Relaxed surfaces of Lu3Y4Pd4 (I4/mmm)

Miller indices refer to the conventional cell with roughly a = 3.5 Å, c = 43.1 Å. A slab's termination, or an adsorbate's site, needn't be the most stable one. Unless it was free, the lattice is the bulk crystal's, which may come from another functional.

A (001) slab (6 Lu, 8 Pd and 8 Y atoms), relaxed in r2SCAN with the first 12 atoms held:
22
Lattice="3.4661 0 0 0 6.9358 0 0 0 34.2721" pbc="T T F"
Y 0 0.074 13.024
Y 0 3.542 13.024
Pd 1.733 1.798 14.816
Pd 1.733 5.266 14.816
Lu 0 0.067 16.441
Lu 0 3.535 16.441
Pd 1.733 1.802 18.141
Pd 1.733 5.27 18.141
Lu 0 0.069 19.823
Lu 0 3.537 19.823
Pd 1.733 1.803 21.506
Pd 1.733 5.271 21.506
Y 0 0.099 7.75
Y 0 3.567 7.75
Y 1.733 1.804 10.268
Y 1.733 5.272 10.268
Lu 0 0.068 23.192
Lu 0 3.536 23.192
Pd 1.733 1.802 24.949
Pd 1.733 5.27 24.949
Y 0 0.067 26.563
Y 0 3.535 26.563

A (1 0 11) slab (12 Lu, 16 Pd and 16 Y atoms, net moment 2.8 μB), relaxed in r2SCAN with the first 22 atoms held:
44
Lattice="3.4661 0 0 1.733 28.9234 0 0 0 24.5325" pbc="T T F"
Y 3.466 28.011 10.253
Pd 1.733 25.527 10.364
Lu 3.466 23.159 10.594
Y 3.466 2.302 10.75
Pd 1.733 20.737 10.774
Lu 3.466 18.328 10.965
Y 1.733 5.431 11.18
Pd 1.733 15.919 11.155
Lu 3.466 13.498 11.335
Pd 1.733 11.13 11.565
Y 3.466 8.646 11.676
Y 3.466 25.72 12.857
Pd 1.733 23.236 12.967
Lu 3.466 20.868 13.198
Y 3.466 0.011 13.353
Pd 1.733 18.446 13.377
Lu 3.466 16.037 13.568
Y 1.733 3.14 13.783
Pd 1.733 13.628 13.759
Lu 3.466 11.207 13.938
Pd 1.733 8.839 14.169
Y 3.466 6.355 14.279
Y 1.733 1.295 7.691
Lu 3.466 25.379 8.02
Pd 1.733 27.774 8.053
Y 3.466 4.618 8.159
Lu 3.466 20.568 8.394
Pd 1.733 22.986 8.427
Y 1.733 7.776 8.594
Lu 3.466 15.8 8.746
Pd 1.733 18.207 8.801
Y 3.466 11.101 9.015
Pd 1.733 13.51 9.171
Pd 1.733 20.855 15.362
Y 3.466 23.264 15.518
Pd 1.733 16.159 15.731
Lu 3.466 18.566 15.787
Y 1.733 26.589 15.939
Pd 1.733 11.38 16.106
Lu 3.466 13.798 16.138
Y 1.733 0.824 16.374
Pd 1.733 6.592 16.48
Lu 3.466 8.987 16.513
Y 3.466 4.147 16.841

A (107) slab (12 Lu, 16 Pd and 16 Y atoms, net moment 2 μB), relaxed in r2SCAN with the first 18 atoms held:
44
Lattice="3.4661 0 0 1.733 24.892 0 0 0 27.1201" pbc="T T F"
Pd 1.733 10.795 11.357
Y 3.466 0.855 11.743
Y 3.466 22.5 11.931
Lu 3.466 8.479 12.048
Y 1.733 19.35 12.165
Y 3.466 16.103 12.352
Pd 1.733 6.163 12.738
Pd 1.733 13.697 12.979
Lu 3.466 3.833 13.42
Lu 3.466 11.43 13.7
Pd 1.733 1.565 14.141
Pd 1.733 9.099 14.382
Y 1.733 24.051 14.768
Y 3.466 20.804 14.956
Lu 3.466 6.783 15.073
Y 1.733 17.654 15.19
Y 3.466 14.407 15.377
Pd 1.733 4.467 15.763
Lu 3.466 14.449 7.796
Pd 1.733 4.923 8.379
Y 3.466 2.669 8.663
Pd 1.733 12.407 8.663
Y 3.466 24.272 8.889
Lu 3.466 10.117 9.043
Y 1.733 21.143 9.15
Y 3.466 17.765 9.323
Pd 1.733 15.43 9.794
Pd 1.733 7.94 9.904
Lu 3.466 5.586 10.42
Lu 3.466 13.104 10.775
Pd 1.733 3.234 11.022
Pd 1.733 12.028 16.098
Lu 3.466 2.158 16.345
Lu 3.466 9.676 16.701
Pd 1.733 7.322 17.216
Pd 3.466 24.724 17.326
Y 1.733 22.389 17.797
Y 3.466 19.011 17.97
Lu 3.466 5.145 18.077
Y 1.733 15.882 18.231
Pd 1.733 2.855 18.457
Y 3.466 12.593 18.457
Pd 1.733 10.339 18.741
Lu 3.466 0.813 19.324
